Relaxed point defects in Ba2Sr2HfZr3O12 (Pm)

Each is one defect in a periodic cell, named by the atoms that it adds and removes. Nearby atoms may have rearranged, and its site needn't be the most stable one. Unless it was free, the lattice is the bulk crystal's, which may come from another functional.

One O vacancy (Ba8Hf4O47Sr8Zr12), loosely relaxed in r2SCAN:
79
Lattice="-0.0018 8.2862 -5.8788 -0.0018 -8.2862 -5.8788 -11.7751 0 -0.0036" pbc="T T T"
O -10.535 -0.003 -11.75
Ba -7.404 0 -11.723
O -4.675 0.002 -11.749
Ba -1.495 0.001 -11.728
O -8.914 -1.928 -10.223
O -3.007 -1.914 -10.213
O -8.92 1.934 -10.22
O -3.016 1.906 -10.201
Zr -7.372 -2.115 -8.818
Zr -1.464 -2.105 -8.815
Ba -10.271 0.002 -8.781
O -7.125 -0.002 -8.821
Ba -4.381 0 -8.783
O -1.217 0.002 -8.822
Zr -7.374 2.113 -8.818
Zr -1.465 2.112 -8.822
O -1.826 4.15 -8.776
O -7.766 -4.141 -8.742
O -1.819 -4.142 -8.747
O -7.75 4.142 -8.741
O -11.679 -5.96 -7.417
O -5.831 -5.879 -7.402
O -5.802 -2.388 -7.425
O -11.685 -2.344 -7.402
O -11.688 2.365 -7.408
O -5.832 2.353 -7.399
O -11.708 5.926 -7.39
O -5.837 5.907 -7.403
O -2.862 -1.917 -7.259
O -8.777 1.918 -7.259
O -2.876 1.919 -7.278
O -8.763 -1.914 -7.249
Sr -7.379 -4.148 -5.956
Sr -7.376 4.14 -5.956
Sr -1.445 4.144 -5.95
Hf -10.301 -6.178 -5.881
Zr -4.411 -6.167 -5.878
Sr -1.454 -4.125 -5.941
Hf -10.293 -2.109 -5.881
Zr -4.403 -2.117 -5.869
O -10.521 0.002 -5.869
Hf -10.298 2.115 -5.881
Zr -4.407 2.114 -5.874
Hf -10.298 6.175 -5.876
Zr -4.415 6.176 -5.885
O -9.97 -4.145 -5.842
O -4.016 -4.136 -5.792
Ba -7.398 0.012 -5.84
O -4.644 -0.01 -5.848
Ba -1.491 0.001 -5.844
O -9.961 4.144 -5.832
O -4.026 4.145 -5.822
O -5.965 -5.908 -4.468
O -0.057 -5.932 -4.486
O -5.944 -2.37 -4.466
O -0.052 -2.352 -4.474
O -5.962 2.387 -4.466
O -0.061 2.361 -4.487
O -5.963 5.898 -4.473
O -0.052 5.923 -4.476
O -8.91 -1.939 -4.343
O -8.917 1.933 -4.34
O -3.013 1.934 -4.322
Sr -4.409 -4.156 -2.997
Sr -10.304 -4.148 -3.011
O -1.243 -0.012 -2.964
Sr -10.315 4.14 -3.011
Sr -4.41 4.146 -3.024
Zr -7.37 -2.115 -2.936
Zr -1.463 -2.106 -2.949
Ba -10.272 0.004 -2.907
O -7.133 0.002 -2.939
Ba -4.375 -0.01 -2.917
Zr -7.371 2.121 -2.935
Zr -1.467 2.111 -2.936
O -8.781 -1.916 -1.385
O -2.897 -1.911 -1.433
O -8.769 1.915 -1.373
O -2.87 1.906 -1.39

One O vacancy (Ba8Hf4O47Sr8Zr12, charge +1, atomic moments summing to 0.4 μB), loosely relaxed in r2SCAN:
79
Lattice="-0.0018 8.2862 -5.8788 -0.0018 -8.2862 -5.8788 -11.7751 0 -0.0036" pbc="T T T"
Ba -1.496 0.021 -11.728
O -2.916 -1.851 -10.309
O -8.819 -1.837 -10.328
O -8.883 1.87 -10.266
O -2.976 1.814 -10.249
Zr -7.392 -2.115 -8.831
Zr -1.458 -2.099 -8.807
Ba -10.297 0.004 -8.816
Ba -4.384 0.001 -8.836
Zr -7.364 2.105 -8.819
Zr -1.471 2.13 -8.823
Sr -10.229 4.099 -8.848
Sr -4.418 4.148 -8.804
O -7.167 -0.005 -8.686
O -1.272 0.012 -8.69
O -11.708 -5.906 -7.393
O -5.84 -5.823 -7.391
O -11.731 2.436 -7.38
O -5.864 2.408 -7.376
O -8.787 -6.181 -7.28
O -2.89 -6.188 -7.3
O -5.908 -2.464 -7.314
O -11.744 -2.406 -7.349
O -8.849 -2.076 -7.344
O -2.898 -2.073 -7.272
O -8.818 2.114 -7.316
O -2.904 2.09 -7.32
O -5.978 5.852 -7.267
O -0.041 5.851 -7.295
O -10.485 0.011 -5.999
O -4.582 -0.024 -5.957
Ba -7.384 -8.273 -5.877
Hf -10.309 -6.19 -5.88
Zr -4.404 -6.148 -5.869
Sr -1.434 -4.157 -5.879
Hf -10.303 -2.107 -5.882
Zr -4.487 -2.141 -5.935
Ba -7.417 0.019 -5.86
Ba -1.487 0.008 -5.867
Hf -10.304 2.122 -5.882
Zr -4.409 2.108 -5.887
Hf -10.287 6.176 -5.864
Zr -4.425 6.179 -5.887
Sr -7.463 -4.206 -5.848
Sr -7.397 4.121 -5.835
Sr -1.468 4.1 -5.77
O -10.058 -4.144 -5.673
O -4.081 4.146 -5.687
O -10.023 4.151 -5.67
O -4.036 -4.108 -5.572
O -5.935 -6.076 -4.456
O -0.028 -6.092 -4.461
O -0.031 2.219 -4.462
O -0.033 -2.174 -4.436
O -8.82 -1.861 -4.445
O -8.872 1.861 -4.396
O -2.972 1.876 -4.37
O -5.917 2.253 -4.439
O -11.74 6.082 -4.398
O -5.842 6.057 -4.35
O -5.759 -2.18 -4.295
O -7.657 -4.141 -3.192
O -1.809 -4.111 -3.243
O -7.712 4.151 -3.166
O -1.757 4.143 -3.14
Ba -10.262 0.012 -2.957
Sr -10.304 4.141 -2.969
Sr -4.39 4.111 -3.045
Zr -7.37 -2.113 -2.931
Zr -1.399 -2.134 -2.867
Ba -4.39 0.009 -2.942
O -1.306 -0.028 -2.853
Zr -7.368 2.126 -2.936
Zr -1.463 2.098 -2.93
O -7.176 0.011 -2.816
O -3.051 -2.08 -1.611
O -8.903 -2.09 -1.511
O -10.491 -0.006 -0.129
O -4.612 0.012 -0.124

One O vacancy (Ba8Hf4O47Sr8Zr12, charge +2), loosely relaxed in r2SCAN:
79
Lattice="-0.0018 8.2862 -5.8788 -0.0018 -8.2862 -5.8788 -11.7751 0 -0.0036" pbc="T T T"
Ba -1.5 0.027 -11.7
O -2.925 -1.887 -10.292
O -8.825 -1.825 -10.318
O -2.968 1.813 -10.253
O -8.876 1.891 -10.268
Ba -4.379 0.014 -8.855
Zr -7.408 -2.113 -8.843
Zr -1.452 -2.092 -8.79
Ba -10.305 0.005 -8.81
Zr -7.356 2.09 -8.818
Zr -1.479 2.158 -8.83
Sr -10.169 4.054 -8.834
Sr -4.451 4.129 -8.759
O -7.165 -0.01 -8.674
O -1.291 0.022 -8.698
O -11.715 -5.95 -7.386
O -5.826 -5.837 -7.393
O -11.707 -2.387 -7.384
O -11.758 2.427 -7.355
O -5.874 2.366 -7.357
O -8.788 -6.166 -7.275
O -2.888 -6.195 -7.292
O -5.926 -2.5 -7.321
O -8.841 -2.079 -7.327
O -8.839 2.139 -7.336
O -2.922 2.095 -7.338
O -0.006 5.82 -7.297
O -2.834 -2.064 -7.154
O -5.989 5.868 -7.247
Zr -4.552 -2.164 -5.991
O -10.464 0.018 -5.989
Ba -7.375 -8.271 -5.874
Hf -10.312 -6.205 -5.873
Zr -4.394 -6.123 -5.856
Sr -1.397 -4.173 -5.917
Hf -10.308 -2.105 -5.88
O -4.505 -0.058 -5.897
Ba -7.428 0.028 -5.855
Ba -1.442 0.073 -5.902
Hf -10.3 2.134 -5.872
Zr -4.405 2.095 -5.886
Zr -4.425 6.185 -5.893
Sr -7.51 -4.243 -5.848
Sr -7.386 4.124 -5.829
Hf -10.269 6.176 -5.846
O -10.104 -4.144 -5.668
O -4.092 4.146 -5.729
Sr -1.467 4.084 -5.714
O -10.017 4.154 -5.653
O -4.007 -4.078 -5.524
O -0.147 -2.141 -4.506
O -5.922 -6.094 -4.448
O -0.021 -6.099 -4.444
O -8.829 -1.881 -4.432
O -8.861 1.858 -4.402
O -2.963 1.93 -4.374
O -0.024 2.221 -4.443
O -5.905 2.252 -4.43
O -11.763 6.083 -4.414
O -5.841 6.057 -4.352
O -5.653 -2.139 -4.239
O -1.845 -4.077 -3.29
O -7.595 -4.14 -3.204
O -7.715 4.152 -3.176
Sr -4.389 4.084 -3.095
O -1.744 4.143 -3.087
Ba -10.247 0.02 -2.953
Sr -10.312 4.138 -2.958
Zr -7.357 -2.11 -2.926
O -1.385 -0.066 -2.92
Ba -4.428 0.079 -2.905
Zr -7.371 2.135 -2.936
Zr -1.465 2.086 -2.92
Zr -1.334 -2.159 -2.801
O -7.193 0.015 -2.819
O -3.083 -2.07 -1.693
O -8.888 -2.099 -1.504
O -10.49 -0.012 -0.13
O -4.59 0.017 -0.11
